Relaxed surfaces of TaTi7O16 (P-42m)

Miller indices refer to the conventional cell with roughly a = 5.4 Å, c = 9.6 Å. A slab's termination, or an adsorbate's site, needn't be the most stable one. Unless it was free, the lattice is the bulk crystal's, which may come from another functional.

A (111) slab (48 O, 3 Ta and 21 Ti atoms), relaxed in r2SCAN with the first 24 atoms held:
72
Lattice="7.6273 0 0 3.8137 10.3107 0 0 0 24.3577" pbc="T T F"
O 1.912 1.992 10.995
O 5.716 1.992 10.995
O 3.814 7.16 11.01
O 7.627 7.167 10.993
Ti 1.936 3.789 11.711
Ti 5.692 3.789 11.711
Ti 7.627 9.085 11.735
Ti 3.814 9.063 11.789
O 3.814 4.227 11.885
O 7.627 4.214 11.88
O 5.72 9.393 11.889
O 9.534 9.393 11.889
O 3.814 0.562 12.473
O 7.627 0.558 12.482
O 5.712 5.7 12.471
O 9.543 5.7 12.471
Ti 1.907 0.924 12.622
Ti 5.72 0.924 12.622
Ti 3.814 6.079 12.622
Ta 7.627 6.079 12.622
O 1.907 2.765 13.355
O 5.72 2.765 13.355
O 3.814 7.931 13.359
O 7.627 7.944 13.365
O 1.898 3.507 7.482
O 5.729 3.507 7.482
O 3.814 8.714 7.516
O 7.627 8.688 7.504
O 3.814 5.668 8.145
O 7.627 5.675 8.13
O 1.906 0.517 8.169
O 5.721 0.517 8.169
Ti 3.814 0.012 8.312
Ti 7.627 0.064 8.335
Ti 5.754 5.102 8.273
Ti 9.501 5.102 8.273
O 3.814 1.981 8.897
O 7.627 1.973 8.908
O 5.726 7.125 8.903
O 9.529 7.125 8.903
Ti 7.627 7.516 8.938
Ti 1.918 2.329 8.967
Ti 5.709 2.329 8.967
Ta 3.814 7.496 8.998
O 1.898 4.238 9.831
O 5.729 4.238 9.831
O 7.627 9.396 9.844
O 3.814 9.403 9.868
O 1.917 0.529 14.519
O 5.71 0.529 14.519
O 3.814 5.655 14.509
O 7.627 5.677 14.554
Ti 1.878 2.373 15.375
Ti 5.75 2.373 15.375
Ti 3.814 7.68 15.374
O 3.814 2.799 15.479
O 7.627 2.811 15.467
Ti 7.627 7.607 15.45
O 5.722 7.941 15.469
O 9.532 7.941 15.469
Ta 3.814 4.77 16.1
Ti 7.627 4.775 16.122
Ti 5.734 9.922 16.061
Ti 9.521 9.922 16.061
O 3.814 9.422 16.188
O 7.627 9.405 16.24
O 1.914 4.249 16.286
O 5.713 4.249 16.286
O 1.892 1.23 16.858
O 5.735 1.23 16.858
O 3.814 6.444 16.904
O 7.627 6.393 16.898

A (111) slab (48 O, 3 Ta and 21 Ti atoms), relaxed in r2SCAN with the first 36 atoms held:
72
Lattice="7.6273 0 0 3.8137 10.3107 0 0 0 24.3577" pbc="T T F"
O 1.898 3.507 6.232
O 5.729 3.507 6.232
O 3.814 8.714 6.266
O 7.627 8.688 6.254
O 1.906 0.517 6.919
O 5.721 0.517 6.919
O 3.814 5.668 6.895
O 7.627 5.675 6.88
Ti 5.754 5.102 7.023
Ti 9.501 5.102 7.023
Ti 3.814 0.012 7.062
Ti 7.627 0.064 7.085
O 3.814 1.981 7.647
O 7.627 1.973 7.658
Ti 1.918 2.329 7.717
Ti 5.709 2.329 7.717
O 5.726 7.125 7.653
O 9.529 7.125 7.653
Ta 3.814 7.496 7.748
Ti 7.627 7.516 7.688
O 1.898 4.238 8.581
O 5.729 4.238 8.581
O 3.814 9.403 8.618
O 7.627 9.396 8.594
O 1.912 1.992 9.745
O 5.716 1.992 9.745
O 7.627 7.167 9.743
O 3.814 7.16 9.76
Ti 1.936 3.789 10.461
Ti 5.692 3.789 10.461
Ti 3.814 9.063 10.539
Ti 7.627 9.085 10.485
O 3.814 4.227 10.635
O 7.627 4.214 10.63
O 5.72 9.393 10.639
O 9.534 9.393 10.639
O 3.814 0.565 11.205
O 7.627 0.557 11.229
O 5.713 5.701 11.213
O 9.542 5.701 11.213
Ti 1.909 0.978 11.319
Ti 5.719 0.978 11.319
Ti 3.814 6.121 11.298
Ta 7.627 6.122 11.317
O 1.914 2.73 12.135
O 5.714 2.73 12.135
O 3.814 7.877 12.153
O 7.627 7.902 12.161
O 1.924 0.478 13.246
O 5.703 0.478 13.246
O 3.814 5.593 13.218
O 7.627 5.625 13.278
Ti 1.879 2.293 14.146
Ti 5.748 2.293 14.146
Ti 3.814 7.6 14.137
O 7.627 2.731 14.23
Ti 7.627 7.523 14.222
O 5.723 7.865 14.241
O 9.532 7.865 14.241
O 3.814 2.712 14.252
Ta 3.814 4.7 14.792
Ti 7.627 4.703 14.813
Ti 5.736 9.851 14.765
Ti 9.519 9.851 14.765
O 3.814 9.357 14.905
O 1.912 4.184 14.998
O 5.715 4.184 14.998
O 7.627 9.34 14.967
O 1.887 1.141 15.606
O 5.74 1.141 15.606
O 7.627 6.297 15.645
O 3.814 6.353 15.643

A (111) slab (48 O, 3 Ta and 21 Ti atoms), relaxed in r2SCAN with the first 36 atoms held:
72
Lattice="7.6273 0 0 3.8137 10.3107 0 0 0 24.3577" pbc="T T F"
O 1.892 1.23 6.25
O 5.735 1.23 6.25
O 3.814 6.444 6.204
O 7.627 6.393 6.209
O 1.914 4.249 6.822
O 5.713 4.249 6.822
O 3.814 9.422 6.919
O 7.627 9.405 6.868
Ta 3.814 4.77 7.008
Ti 7.627 4.775 6.986
Ti 5.734 9.922 7.046
Ti 9.521 9.922 7.046
O 3.814 2.799 7.628
O 7.627 2.811 7.641
O 5.722 7.941 7.639
O 9.532 7.941 7.639
Ti 1.878 2.373 7.733
Ti 5.75 2.373 7.733
Ti 7.627 7.607 7.657
Ti 3.814 7.68 7.734
O 1.917 0.529 8.589
O 5.71 0.529 8.589
O 3.814 5.655 8.599
O 7.627 5.677 8.553
O 3.814 7.931 9.748
O 7.627 7.944 9.743
O 1.907 2.765 9.752
O 5.72 2.765 9.752
Ti 1.907 0.924 10.485
Ti 5.72 0.924 10.485
Ti 3.814 6.079 10.485
Ta 7.627 6.079 10.485
O 3.814 0.562 10.635
O 7.627 0.558 10.626
O 5.712 5.7 10.636
O 9.543 5.7 10.636
O 3.814 4.226 11.208
O 7.627 4.207 11.202
O 5.721 9.389 11.189
O 9.533 9.389 11.189
Ti 1.935 3.74 11.328
Ti 5.692 3.74 11.328
Ti 3.814 9.02 11.255
Ti 7.627 9.031 11.294
O 1.916 2.022 12.138
O 5.711 2.022 12.138
O 3.814 7.2 12.136
O 7.627 7.178 12.12
O 1.895 4.276 13.247
O 5.733 4.276 13.247
O 3.814 9.449 13.212
O 7.627 9.42 13.224
Ta 3.814 7.561 14.123
O 3.814 2.04 14.218
O 7.627 2.04 14.211
Ti 1.918 2.397 14.154
Ti 5.709 2.397 14.154
O 5.727 7.187 14.219
O 9.528 7.187 14.219
Ti 7.627 7.579 14.172
Ti 3.814 0.063 14.731
Ti 7.627 0.121 14.723
Ti 5.754 5.16 14.78
Ti 9.5 5.16 14.78
O 1.907 0.566 14.901
O 5.72 0.566 14.901
O 3.814 5.718 14.932
O 7.627 5.723 14.941
O 1.902 3.581 15.616
O 5.725 3.581 15.616
O 3.814 8.795 15.588
O 7.627 8.76 15.585

A (111) slab with F added as an adsorbate (1 F, 48 O, 3 Ta and 21 Ti atoms), relaxed in r2SCAN with the first 36 atoms held:
73
Lattice="7.6273 0 0 3.8137 10.3107 0 0 0 24.3577" pbc="T T F"
O 1.898 3.507 6.232
O 5.729 3.507 6.232
O 3.814 8.714 6.266
O 7.627 8.688 6.254
O 1.906 0.517 6.919
O 5.721 0.517 6.919
O 3.814 5.668 6.895
O 7.627 5.675 6.88
Ti 5.754 5.102 7.023
Ti 9.501 5.102 7.023
Ti 3.814 0.012 7.062
Ti 7.627 0.064 7.085
O 3.814 1.981 7.647
O 7.627 1.973 7.658
Ti 1.918 2.329 7.717
Ti 5.709 2.329 7.717
O 5.726 7.125 7.653
O 9.529 7.125 7.653
Ta 3.814 7.496 7.748
Ti 7.627 7.516 7.688
O 1.898 4.238 8.581
O 5.729 4.238 8.581
O 3.814 9.403 8.618
O 7.627 9.396 8.594
O 1.912 1.992 9.745
O 5.716 1.992 9.745
O 7.627 7.167 9.743
O 3.814 7.16 9.76
Ti 1.936 3.789 10.461
Ti 5.692 3.789 10.461
Ti 3.814 9.063 10.539
Ti 7.627 9.085 10.485
O 3.814 4.227 10.635
O 7.627 4.214 10.63
O 5.72 9.393 10.639
O 9.534 9.393 10.639
O 3.814 0.567 11.188
O 7.627 0.567 11.219
O 5.713 5.694 11.226
O 9.542 5.694 11.226
Ti 1.906 0.975 11.316
Ti 5.721 0.975 11.316
Ta 7.627 6.124 11.319
Ti 3.814 6.109 11.421
O 1.906 2.742 12.107
O 5.721 2.742 12.107
O 3.814 7.917 12.123
O 7.627 7.925 12.136
O 1.931 0.521 13.23
O 5.696 0.521 13.23
O 3.814 5.695 13.306
O 7.627 5.691 13.267
Ti 1.894 2.38 14.122
Ti 5.733 2.38 14.122
Ti 3.814 7.591 14.122
O 3.814 2.827 14.186
O 7.627 2.788 14.181
Ti 7.627 7.596 14.219
O 5.727 7.95 14.207
O 9.527 7.95 14.207
Ti 7.627 4.76 14.792
Ti 5.716 9.918 14.759
Ti 9.538 9.918 14.759
O 1.878 4.256 14.925
O 5.749 4.256 14.925
O 3.814 9.433 14.89
O 7.627 9.401 14.966
Ta 3.814 4.711 15.096
O 1.901 1.233 15.569
O 5.726 1.233 15.569
O 7.627 6.371 15.619
O 3.814 6.513 15.64
F 3.814 4.075 16.858

A (111) slab with F added as an adsorbate (1 F, 48 O, 3 Ta and 21 Ti atoms), relaxed in r2SCAN with the first 36 atoms held:
73
Lattice="7.6273 0 0 3.8137 10.3107 0 0 0 24.3577" pbc="T T F"
O 1.898 3.507 6.232
O 5.729 3.507 6.232
O 3.814 8.714 6.266
O 7.627 8.688 6.254
O 1.906 0.517 6.919
O 5.721 0.517 6.919
O 3.814 5.668 6.895
O 7.627 5.675 6.88
Ti 5.754 5.102 7.023
Ti 9.501 5.102 7.023
Ti 3.814 0.012 7.062
Ti 7.627 0.064 7.085
O 3.814 1.981 7.647
O 7.627 1.973 7.658
Ti 1.918 2.329 7.717
Ti 5.709 2.329 7.717
O 5.726 7.125 7.653
O 9.529 7.125 7.653
Ta 3.814 7.496 7.748
Ti 7.627 7.516 7.688
O 1.898 4.238 8.581
O 5.729 4.238 8.581
O 3.814 9.403 8.618
O 7.627 9.396 8.594
O 1.912 1.992 9.745
O 5.716 1.992 9.745
O 7.627 7.167 9.743
O 3.814 7.16 9.76
Ti 1.936 3.789 10.461
Ti 5.692 3.789 10.461
Ti 3.814 9.063 10.539
Ti 7.627 9.085 10.485
O 3.814 4.227 10.635
O 7.627 4.214 10.63
O 5.72 9.393 10.639
O 9.534 9.393 10.639
O 3.814 0.576 11.196
O 7.627 0.558 11.212
O 5.709 5.697 11.205
O 9.546 5.697 11.205
Ti 1.911 0.977 11.317
Ti 5.716 0.977 11.317
Ti 3.814 6.121 11.295
Ta 7.627 6.11 11.396
O 1.915 2.742 12.111
O 5.712 2.742 12.111
O 3.814 7.895 12.133
O 7.627 7.95 12.123
O 1.913 0.515 13.233
O 5.715 0.515 13.233
O 3.814 5.646 13.199
O 7.627 5.714 13.315
Ti 1.859 2.365 14.132
Ti 5.768 2.365 14.132
Ti 3.814 7.656 14.138
O 3.814 2.767 14.2
O 7.627 2.805 14.175
Ti 7.627 7.517 14.187
O 5.721 7.934 14.211
O 9.534 7.934 14.211
Ta 3.814 4.745 14.771
Ti 5.753 9.906 14.759
Ti 9.502 9.906 14.759
O 3.814 9.404 14.906
O 7.627 9.411 14.94
O 1.936 4.234 14.954
O 5.692 4.234 14.954
Ti 7.627 4.691 15.177
O 1.882 1.212 15.577
O 5.745 1.212 15.577
O 3.814 6.419 15.61
O 7.627 6.44 15.661
F 7.627 3.995 16.802
